Relaxed structures from a DFT study of a neutral As atom on Si's site in clean Si(001)-2×1

They can include metastable forms and reference structures, such as a clean host or a free molecule. Learned potentials proposed many of the starting structures, and made any amorphous part.

A slab (AsH32Si223, net moment 1 μB), relaxed in r2SCAN+rVV10 with the first 64 atoms held:
256
Lattice="15.3748 0 0 0 15.3748 0 0 0 32.5" pbc="T T F"
H 1.133 1.922 6
H 2.711 1.922 6
H 4.977 1.922 6
H 6.554 1.922 6
H 8.82 1.922 6
H 10.398 1.922 6
H 12.664 1.922 6
H 14.242 1.922 6
H 1.133 5.766 6
H 2.711 5.766 6
H 4.977 5.766 6
H 6.554 5.766 6
H 8.82 5.766 6
H 10.398 5.766 6
H 12.664 5.766 6
H 14.242 5.766 6
H 1.133 9.609 6
H 2.711 9.609 6
H 4.977 9.609 6
H 6.554 9.609 6
H 8.82 9.609 6
H 10.398 9.609 6
H 12.664 9.609 6
H 14.242 9.609 6
H 1.133 13.453 6
H 2.711 13.453 6
H 4.977 13.453 6
H 6.554 13.453 6
H 8.82 13.453 6
H 10.398 13.453 6
H 12.664 13.453 6
H 14.242 13.453 6
Si 0 1.922 6.968
Si 3.844 1.922 6.968
Si 7.687 1.922 6.968
Si 11.531 1.922 6.968
Si 0 5.766 6.968
Si 3.844 5.766 6.968
Si 7.687 5.766 6.968
Si 11.531 5.766 6.968
Si 0 9.609 6.968
Si 3.844 9.609 6.968
Si 7.687 9.609 6.968
Si 11.531 9.609 6.968
Si 0 13.453 6.968
Si 3.844 13.453 6.968
Si 7.687 13.453 6.968
Si 11.531 13.453 6.968
Si 0 0 8.327
Si 3.844 0 8.327
Si 7.687 0 8.327
Si 11.531 0 8.327
Si 0 3.844 8.327
Si 3.844 3.844 8.327
Si 7.687 3.844 8.327
Si 11.531 3.844 8.327
Si 0 7.687 8.327
Si 3.844 7.687 8.327
Si 7.687 7.687 8.327
Si 11.531 7.687 8.327
Si 0 11.531 8.327
Si 3.844 11.531 8.327
Si 7.687 11.531 8.327
Si 11.531 11.531 8.327
Si 1.923 0 9.681
Si 5.766 -0.001 9.688
Si 9.61 -0.001 9.68
Si 13.453 0 9.689
Si 1.922 3.843 9.681
Si 5.765 3.843 9.687
Si 9.609 3.843 9.68
Si 13.453 3.843 9.688
Si 1.922 7.688 9.681
Si 5.766 7.688 9.687
Si 9.61 7.688 9.68
Si 13.453 7.688 9.688
Si 1.922 11.531 9.681
Si 5.765 11.532 9.688
Si 9.609 11.532 9.68
Si 13.452 11.531 9.689
Si 1.922 1.923 11.037
Si 5.765 1.921 11.049
Si 9.61 1.921 11.035
Si 1.921 5.765 11.035
Si 5.764 5.765 11.047
Si 9.611 5.765 11.033
Si 13.454 5.765 11.049
Si 1.922 9.608 11.038
Si 5.765 9.609 11.049
Si 9.61 9.609 11.035
Si 1.922 13.453 11.036
Si 9.61 13.453 11.036
Si 13.454 13.453 11.05
Si 13.453 1.923 11.051
Si 13.453 9.608 11.051
Si 5.765 13.453 11.05
Si 0.008 1.92 12.403
Si 3.837 1.921 12.404
Si 7.696 1.916 12.399
Si 11.522 1.921 12.403
Si 0.008 5.765 12.403
Si 3.836 5.765 12.4
Si 7.696 5.765 12.395
Si 11.523 5.765 12.4
Si 0.008 9.61 12.403
Si 3.837 9.61 12.404
Si 7.696 9.614 12.399
Si 11.522 9.611 12.403
Si 0.009 13.453 12.402
Si 3.835 13.453 12.401
Si 7.696 13.453 12.4
Si 11.523 13.453 12.401
Si 0.009 -0.001 13.762
Si 3.826 -0.001 13.762
Si 11.517 -0.001 13.761
Si 0.016 3.843 13.76
Si 3.83 3.847 13.762
Si 7.704 3.843 13.751
Si 11.528 3.846 13.761
Si 0.009 7.687 13.761
Si 3.823 7.684 13.761
Si 7.697 7.687 13.752
Si 11.521 7.685 13.76
Si 0.016 11.531 13.761
Si 3.833 11.532 13.763
Si 7.704 11.532 13.761
Si 11.524 11.533 13.762
Si 7.697 15.373 13.762
Si 1.924 3.841 15.15
Si 5.777 3.826 15.088
Si 9.609 3.825 15.141
Si 13.46 3.841 15.097
Si 1.916 7.69 15.15
Si 5.766 7.704 15.088
Si 9.601 7.706 15.14
Si 13.45 7.69 15.097
Si 1.925 11.533 15.148
Si 5.77 11.536 15.091
Si 9.615 11.536 15.145
Si 13.459 11.533 15.095
Si 1.917 15.373 15.148
Si 5.76 15.37 15.092
Si 9.607 15.37 15.145
Si 13.449 15.373 15.095
Si 5.758 1.914 16.446
Si 13.456 1.919 16.444
Si 5.713 5.764 16.411
Si 13.454 5.766 16.439
Si 5.757 9.617 16.445
Si 13.455 9.612 16.444
Si 5.764 13.453 16.446
Si 13.453 13.453 16.445
Si 1.919 1.919 16.519
Si 9.618 1.913 16.521
Si 1.917 5.765 16.513
Si 9.662 5.766 16.482
Si 1.918 9.612 16.519
Si 9.618 9.618 16.521
Si 1.92 13.453 16.52
Si 9.611 13.453 16.522
Si 3.877 1.917 17.842
Si 7.65 1.909 17.827
Si 11.576 1.916 17.844
Si 15.336 1.919 17.843
As 7.648 5.766 17.841
Si 15.334 5.766 17.846
Si 3.877 9.616 17.842
Si 7.649 9.622 17.825
Si 11.576 9.615 17.844
Si 15.335 9.611 17.843
Si 3.881 13.452 17.84
Si 7.648 13.453 17.838
Si 11.572 13.453 17.843
Si 15.335 13.454 17.842
Si 3.869 5.765 17.858
Si 11.583 5.766 17.861
Si 15.34 -0.001 19.203
Si 3.872 3.836 19.203
Si 7.62 3.79 19.243
Si 11.574 3.835 19.204
Si 15.295 3.842 19.2
Si 3.917 7.695 19.2
Si 7.661 7.74 19.241
Si 11.617 7.696 19.205
Si 15.34 7.689 19.202
Si 3.874 11.534 19.204
Si 7.609 11.534 19.207
Si 11.566 11.534 19.205
Si 15.293 11.533 19.201
Si 3.922 15.371 19.202
Si 7.655 15.371 19.209
Si 11.611 15.371 19.206
Si 1.949 -0.001 20.442
Si 1.89 3.845 20.446
Si 1.946 7.688 20.445
Si 1.89 11.533 20.443
Si 9.584 11.534 20.446
Si 9.637 15.372 20.447
Si 9.603 3.851 20.458
Si 9.652 7.68 20.458
Si 13.482 -0.001 20.678
Si 5.722 3.85 20.684
Si 13.431 3.844 20.68
Si 5.778 7.681 20.682
Si 13.486 7.688 20.681
Si 5.735 11.533 20.675
Si 13.426 11.532 20.677
Si 5.792 15.373 20.674
Si 1.921 1.921 21.772
Si 9.602 1.916 21.777
Si 1.921 5.767 21.775
Si 9.606 5.765 21.794
Si 1.919 9.612 21.772
Si 9.6 9.615 21.776
Si 1.921 13.454 21.776
Si 9.607 13.452 21.78
Si 5.77 1.917 22.076
Si 13.453 1.921 22.078
Si 5.766 5.766 22.089
Si 13.453 5.765 22.081
Si 5.767 9.614 22.077
Si 13.45 9.612 22.078
Si 5.767 13.453 22.078
Si 13.453 13.452 22.079
Si 3.733 1.819 23.307
Si 11.418 1.823 23.308
Si 0.112 2.026 23.312
Si 7.799 2.026 23.313
Si 0.112 5.659 23.315
Si 7.797 5.66 23.323
Si 3.728 5.874 23.314
Si 11.422 5.87 23.32
Si 3.73 9.502 23.307
Si 11.414 9.506 23.307
Si 0.11 9.713 23.313
Si 7.797 9.711 23.314
Si 0.111 13.346 23.315
Si 7.797 13.347 23.313
Si 3.734 13.561 23.31
Si 11.42 13.558 23.312
Si 2.857 3.844 24.047
Si 10.539 3.846 24.044
Si 0.99 7.686 24.045
Si 8.671 7.687 24.049
Si 2.858 11.533 24.042
Si 10.539 11.534 24.039
Si 0.991 15.373 24.044
Si 8.671 15.372 24.042
Si 3.213 0.003 24.762
Si 10.891 0.005 24.752
Si 0.637 3.841 24.766
Si 8.32 3.839 24.769
Si 3.211 7.691 24.766
Si 10.892 7.692 24.762
Si 0.638 11.528 24.764
Si 8.321 11.529 24.762

A slab (AsH32Si223, net moment 1 μB), relaxed in r2SCAN+rVV10 with the first 64 atoms held:
256
Lattice="15.3748 0 0 0 15.3748 0 0 0 32.5" pbc="T T F"
H 1.133 1.922 6
H 2.711 1.922 6
H 4.977 1.922 6
H 6.554 1.922 6
H 8.82 1.922 6
H 10.398 1.922 6
H 12.664 1.922 6
H 14.242 1.922 6
H 1.133 5.766 6
H 2.711 5.766 6
H 4.977 5.766 6
H 6.554 5.766 6
H 8.82 5.766 6
H 10.398 5.766 6
H 12.664 5.766 6
H 14.242 5.766 6
H 1.133 9.609 6
H 2.711 9.609 6
H 4.977 9.609 6
H 6.554 9.609 6
H 8.82 9.609 6
H 10.398 9.609 6
H 12.664 9.609 6
H 14.242 9.609 6
H 1.133 13.453 6
H 2.711 13.453 6
H 4.977 13.453 6
H 6.554 13.453 6
H 8.82 13.453 6
H 10.398 13.453 6
H 12.664 13.453 6
H 14.242 13.453 6
Si 0 1.922 6.968
Si 3.844 1.922 6.968
Si 7.687 1.922 6.968
Si 11.531 1.922 6.968
Si 0 5.766 6.968
Si 3.844 5.766 6.968
Si 7.687 5.766 6.968
Si 11.531 5.766 6.968
Si 0 9.609 6.968
Si 3.844 9.609 6.968
Si 7.687 9.609 6.968
Si 11.531 9.609 6.968
Si 0 13.453 6.968
Si 3.844 13.453 6.968
Si 7.687 13.453 6.968
Si 11.531 13.453 6.968
Si 0 0 8.327
Si 3.844 0 8.327
Si 7.687 0 8.327
Si 11.531 0 8.327
Si 0 3.844 8.327
Si 3.844 3.844 8.327
Si 7.687 3.844 8.327
Si 11.531 3.844 8.327
Si 0 7.687 8.327
Si 3.844 7.687 8.327
Si 7.687 7.687 8.327
Si 11.531 7.687 8.327
Si 0 11.531 8.327
Si 3.844 11.531 8.327
Si 7.687 11.531 8.327
Si 11.531 11.531 8.327
Si 1.922 0 9.681
Si 5.765 -0.001 9.688
Si 9.609 -0.001 9.68
Si 13.452 0 9.689
Si 1.922 3.843 9.681
Si 5.766 3.843 9.687
Si 9.61 3.843 9.68
Si 13.453 3.843 9.688
Si 1.922 7.688 9.681
Si 5.765 7.688 9.687
Si 9.609 7.688 9.68
Si 13.453 7.688 9.688
Si 1.923 11.531 9.681
Si 5.766 11.532 9.688
Si 9.61 11.532 9.68
Si 13.453 11.531 9.689
Si 1.922 1.923 11.037
Si 5.764 1.922 11.049
Si 9.61 1.922 11.035
Si 1.92 5.766 11.035
Si 5.764 5.766 11.047
Si 9.611 5.766 11.033
Si 13.454 5.766 11.049
Si 1.922 9.608 11.038
Si 5.765 9.61 11.049
Si 9.61 9.61 11.035
Si 1.921 13.453 11.036
Si 5.765 13.453 11.05
Si 9.61 13.453 11.036
Si 13.453 13.453 11.05
Si 13.453 1.923 11.051
Si 13.453 9.608 11.051
Si 0.008 1.921 12.403
Si 3.837 1.921 12.404
Si 7.696 1.917 12.398
Si 11.521 1.92 12.403
Si 0.008 5.765 12.403
Si 3.836 5.766 12.4
Si 7.696 5.765 12.395
Si 11.523 5.766 12.4
Si 0.008 9.61 12.403
Si 3.837 9.61 12.404
Si 7.696 9.615 12.398
Si 11.521 9.611 12.403
Si 0.008 13.453 12.402
Si 3.835 13.453 12.401
Si 7.696 13.452 12.4
Si 11.523 13.453 12.401
Si 0.016 -0.001 13.761
Si 3.833 -0.001 13.762
Si 11.524 -0.001 13.763
Si 0.009 3.843 13.761
Si 3.823 3.847 13.761
Si 7.696 3.843 13.752
Si 11.52 3.846 13.76
Si 0.016 7.687 13.76
Si 3.83 7.685 13.762
Si 7.704 7.687 13.751
Si 11.527 7.685 13.762
Si 0.009 11.532 13.762
Si 3.826 11.532 13.762
Si 7.697 11.532 13.762
Si 11.517 11.533 13.762
Si 7.704 15.373 13.761
Si 1.916 3.841 15.149
Si 5.766 3.827 15.089
Si 9.6 3.825 15.14
Si 13.45 3.841 15.097
Si 1.924 7.69 15.15
Si 5.776 7.705 15.088
Si 9.608 7.706 15.141
Si 13.459 7.69 15.097
Si 1.917 11.533 15.148
Si 5.76 11.536 15.093
Si 9.606 11.536 15.145
Si 13.449 11.533 15.095
Si 1.925 15.373 15.148
Si 5.77 15.37 15.092
Si 9.614 15.37 15.145
Si 13.458 15.373 15.095
Si 5.757 1.914 16.445
Si 13.455 1.919 16.444
Si 5.713 5.766 16.411
Si 13.453 5.765 16.439
Si 5.758 9.617 16.446
Si 13.456 9.612 16.444
Si 5.764 13.453 16.447
Si 13.453 13.453 16.445
Si 1.919 1.919 16.519
Si 9.617 1.913 16.521
Si 1.917 5.766 16.513
Si 9.66 5.765 16.482
Si 1.919 9.612 16.519
Si 9.617 9.618 16.522
Si 1.921 13.453 16.52
Si 9.611 13.453 16.522
Si 3.877 1.916 17.843
Si 7.648 1.909 17.826
Si 11.575 1.915 17.843
Si 15.335 1.92 17.843
As 7.647 5.765 17.842
Si 15.334 5.765 17.845
Si 3.878 9.614 17.843
Si 7.649 9.623 17.828
Si 11.576 9.615 17.843
Si 15.336 9.612 17.843
Si 3.881 13.453 17.841
Si 7.648 13.453 17.839
Si 11.572 13.453 17.842
Si 15.336 13.453 17.841
Si 3.868 5.767 17.859
Si 11.582 5.765 17.861
Si 15.295 -0.001 19.201
Si 3.917 3.836 19.201
Si 7.66 3.791 19.243
Si 11.616 3.834 19.204
Si 15.34 3.842 19.201
Si 3.873 7.695 19.204
Si 7.619 7.741 19.245
Si 11.573 7.696 19.202
Si 15.297 7.689 19.199
Si 3.922 11.534 19.203
Si 7.654 11.535 19.21
Si 11.61 11.535 19.205
Si 15.341 11.533 19.202
Si 3.876 15.372 19.205
Si 7.609 15.372 19.209
Si 11.566 15.371 19.205
Si 1.892 0 20.444
Si 1.945 3.844 20.445
Si 1.891 7.688 20.447
Si 1.948 11.533 20.443
Si 9.637 11.533 20.448
Si 9.584 15.373 20.446
Si 9.652 3.85 20.459
Si 9.604 7.681 20.459
Si 5.735 -0.001 20.676
Si 13.426 -0.001 20.676
Si 13.486 3.842 20.68
Si 5.777 3.851 20.685
Si 5.722 7.681 20.687
Si 13.431 7.688 20.678
Si 5.791 11.532 20.676
Si 13.483 11.534 20.676
Si 1.92 1.921 21.773
Si 9.601 1.916 21.777
Si 1.921 5.765 21.775
Si 9.607 5.766 21.792
Si 1.92 9.612 21.774
Si 9.604 9.614 21.779
Si 1.922 13.453 21.774
Si 9.608 13.453 21.779
Si 5.767 1.918 22.079
Si 13.451 1.919 22.078
Si 5.767 5.765 22.093
Si 13.452 5.766 22.076
Si 5.769 9.613 22.08
Si 13.453 9.611 22.074
Si 5.767 13.452 22.079
Si 13.454 13.454 22.079
Si 0.11 1.817 23.312
Si 7.797 1.821 23.315
Si 3.73 2.031 23.309
Si 11.415 2.025 23.307
Si 3.726 5.66 23.316
Si 11.423 5.663 23.319
Si 0.11 5.868 23.312
Si 7.8 5.87 23.324
Si 0.11 9.507 23.312
Si 7.8 9.504 23.315
Si 3.731 9.712 23.309
Si 11.421 9.71 23.309
Si 3.733 13.346 23.311
Si 11.42 13.352 23.312
Si 0.113 13.558 23.313
Si 7.798 13.556 23.313
Si 2.864 0 24.046
Si 10.539 0 24.042
Si 0.986 3.842 24.048
Si 2.85 7.688 24.046
Si 10.545 7.688 24.047
Si 0.989 11.531 24.048
Si 8.674 11.531 24.044
Si 8.675 3.842 24.05
Si 0.643 0.001 24.76
Si 8.32 0 24.76
Si 3.208 3.843 24.768
Si 10.897 3.841 24.761
Si 0.629 7.687 24.761
Si 8.325 7.689 24.769
Si 3.213 11.53 24.763
Si 10.895 11.53 24.752

A slab (AsH32Si223, net moment 1 μB), relaxed in r2SCAN+rVV10 with the first 64 atoms held:
256
Lattice="15.3748 0 0 0 15.3748 0 0 0 32.5" pbc="T T F"
H 1.133 1.922 6
H 2.711 1.922 6
H 4.977 1.922 6
H 6.554 1.922 6
H 8.82 1.922 6
H 10.398 1.922 6
H 12.664 1.922 6
H 14.242 1.922 6
H 1.133 5.766 6
H 2.711 5.766 6
H 4.977 5.766 6
H 6.554 5.766 6
H 8.82 5.766 6
H 10.398 5.766 6
H 12.664 5.766 6
H 14.242 5.766 6
H 1.133 9.609 6
H 2.711 9.609 6
H 4.977 9.609 6
H 6.554 9.609 6
H 8.82 9.609 6
H 10.398 9.609 6
H 12.664 9.609 6
H 14.242 9.609 6
H 1.133 13.453 6
H 2.711 13.453 6
H 4.977 13.453 6
H 6.554 13.453 6
H 8.82 13.453 6
H 10.398 13.453 6
H 12.664 13.453 6
H 14.242 13.453 6
Si 0 1.922 6.968
Si 3.844 1.922 6.968
Si 7.687 1.922 6.968
Si 11.531 1.922 6.968
Si 0 5.766 6.968
Si 3.844 5.766 6.968
Si 7.687 5.766 6.968
Si 11.531 5.766 6.968
Si 0 9.609 6.968
Si 3.844 9.609 6.968
Si 7.687 9.609 6.968
Si 11.531 9.609 6.968
Si 0 13.453 6.968
Si 3.844 13.453 6.968
Si 7.687 13.453 6.968
Si 11.531 13.453 6.968
Si 0 0 8.327
Si 3.844 0 8.327
Si 7.687 0 8.327
Si 11.531 0 8.327
Si 0 3.844 8.327
Si 3.844 3.844 8.327
Si 7.687 3.844 8.327
Si 11.531 3.844 8.327
Si 0 7.687 8.327
Si 3.844 7.687 8.327
Si 7.687 7.687 8.327
Si 11.531 7.687 8.327
Si 0 11.531 8.327
Si 3.844 11.531 8.327
Si 7.687 11.531 8.327
Si 11.531 11.531 8.327
Si 1.922 0 9.681
Si 5.766 0 9.687
Si 9.609 0 9.68
Si 13.453 0 9.688
Si 1.921 3.841 9.681
Si 5.768 3.838 9.689
Si 9.607 3.838 9.682
Si 13.453 3.841 9.689
Si 1.922 7.687 9.681
Si 5.766 7.687 9.684
Si 9.609 7.687 9.676
Si 13.453 7.687 9.689
Si 1.921 11.533 9.681
Si 5.768 11.537 9.689
Si 9.607 11.537 9.682
Si 13.453 11.534 9.689
Si 1.921 1.92 11.037
Si 9.612 1.919 11.04
Si 1.918 5.764 11.034
Si 5.747 5.769 11.046
Si 9.627 5.769 11.032
Si 13.458 5.764 11.048
Si 1.918 9.61 11.034
Si 5.747 9.606 11.046
Si 9.627 9.605 11.033
Si 13.458 9.61 11.048
Si 1.921 13.454 11.037
Si 9.612 13.455 11.04
Si 5.763 1.919 11.054
Si 13.455 1.92 11.051
Si 5.763 13.456 11.054
Si 13.455 13.454 11.051
Si 0.009 1.92 12.405
Si 3.833 1.919 12.404
Si 7.696 1.918 12.399
Si 11.526 1.919 12.404
Si 7.695 5.712 12.37
Si 0.009 5.763 12.406
Si 3.826 5.757 12.407
Si 11.532 5.756 12.407
Si 0.008 9.611 12.406
Si 3.826 9.618 12.407
Si 11.532 9.618 12.407
Si 7.695 9.662 12.371
Si 0.009 13.454 12.405
Si 3.833 13.456 12.404
Si 7.696 13.456 12.399
Si 11.526 13.456 12.404
Si 3.814 7.688 13.749
Si 11.53 7.688 13.749
Si 0.01 0 13.766
Si 3.825 0 13.767
Si 7.697 0 13.771
Si 11.517 0 13.766
Si 0.017 3.841 13.764
Si 3.829 3.837 13.767
Si 7.704 3.829 13.783
Si 11.528 3.837 13.767
Si 0.01 7.687 13.761
As 7.696 7.687 13.766
Si 0.017 11.533 13.764
Si 3.829 11.538 13.767
Si 7.704 11.545 13.784
Si 11.528 11.538 13.767
Si 5.759 0 15.098
Si 13.45 0 15.099
Si 5.762 3.835 15.099
Si 13.462 3.841 15.101
Si 5.707 7.687 15.14
Si 13.453 7.687 15.106
Si 5.762 11.54 15.1
Si 13.462 11.534 15.101
Si 1.917 0 15.153
Si 9.608 0 15.152
Si 1.923 3.841 15.155
Si 9.622 3.835 15.153
Si 1.915 7.687 15.159
Si 9.662 7.687 15.191
Si 1.923 11.534 15.154
Si 9.622 11.54 15.153
Si 13.454 1.92 16.449
Si 13.456 5.763 16.447
Si 13.455 9.612 16.448
Si 13.454 13.455 16.449
Si 1.921 1.92 16.525
Si 5.765 1.917 16.453
Si 9.61 1.917 16.529
Si 5.772 5.747 16.457
Si 9.604 5.747 16.533
Si 1.92 5.763 16.524
Si 1.92 9.612 16.523
Si 5.772 9.628 16.458
Si 9.604 9.627 16.533
Si 1.921 13.455 16.525
Si 5.765 13.458 16.453
Si 9.61 13.458 16.529
Si 3.881 1.921 17.846
Si 7.649 1.92 17.847
Si 11.573 1.921 17.846
Si 15.336 1.921 17.847
Si 3.878 5.769 17.848
Si 11.576 5.769 17.847
Si 15.336 5.766 17.848
Si 3.878 9.606 17.848
Si 11.576 9.606 17.847
Si 15.336 9.609 17.848
Si 3.881 13.454 17.846
Si 7.648 13.455 17.848
Si 11.573 13.453 17.846
Si 15.336 13.454 17.847
Si 7.649 5.766 17.858
Si 7.649 9.609 17.858
Si 3.923 0 19.206
Si 7.654 0 19.209
Si 11.61 0 19.206
Si 15.341 0 19.206
Si 3.88 3.843 19.205
Si 7.609 3.839 19.21
Si 11.563 3.843 19.205
Si 15.296 3.843 19.204
Si 3.924 7.687 19.209
Si 7.654 7.687 19.215
Si 11.61 7.687 19.208
Si 15.342 7.688 19.206
Si 3.879 11.532 19.205
Si 7.609 11.536 19.21
Si 11.563 11.532 19.205
Si 15.296 11.532 19.204
Si 1.949 0.001 20.446
Si 9.637 0 20.448
Si 1.895 3.847 20.444
Si 9.583 3.844 20.449
Si 1.949 7.688 20.448
Si 1.895 11.531 20.444
Si 9.583 11.531 20.449
Si 9.638 7.687 20.452
Si 5.794 0.001 20.68
Si 13.481 0 20.678
Si 5.737 3.844 20.681
Si 13.425 3.846 20.676
Si 5.793 7.687 20.684
Si 13.482 7.688 20.679
Si 5.737 11.531 20.68
Si 13.425 11.53 20.677
Si 1.924 1.924 21.773
Si 9.609 1.921 21.777
Si 1.923 5.766 21.777
Si 9.609 5.764 21.781
Si 1.922 9.611 21.776
Si 9.609 9.61 21.779
Si 1.923 13.453 21.775
Si 9.608 13.453 21.778
Si 5.766 1.922 22.081
Si 13.452 1.923 22.076
Si 5.766 5.764 22.083
Si 13.452 5.766 22.079
Si 5.765 9.61 22.082
Si 13.452 9.61 22.08
Si 5.765 13.453 22.08
Si 13.452 13.452 22.078
Si 3.732 1.82 23.312
Si 11.42 1.819 23.311
Si 0.112 2.027 23.307
Si 7.8 2.028 23.313
Si 0.111 5.659 23.312
Si 7.8 5.659 23.316
Si 3.731 5.87 23.314
Si 11.421 5.872 23.314
Si 3.731 9.505 23.313
Si 11.419 9.506 23.313
Si 0.112 9.714 23.312
Si 7.799 9.714 23.314
Si 0.111 13.345 23.31
Si 7.798 13.347 23.313
Si 3.732 13.558 23.312
Si 11.42 13.558 23.312
Si 0.987 -0.001 24.039
Si 8.673 -0.001 24.044
Si 2.852 3.845 24.046
Si 10.545 3.845 24.045
Si 0.988 7.686 24.043
Si 8.675 7.687 24.047
Si 2.855 11.532 24.045
Si 10.541 11.533 24.044
Si 3.206 0.002 24.759
Si 10.893 0.002 24.759
Si 0.631 3.842 24.763
Si 8.325 3.842 24.765
Si 3.207 7.688 24.763
Si 10.895 7.69 24.763
Si 0.634 11.53 24.763
Si 8.322 11.531 24.765
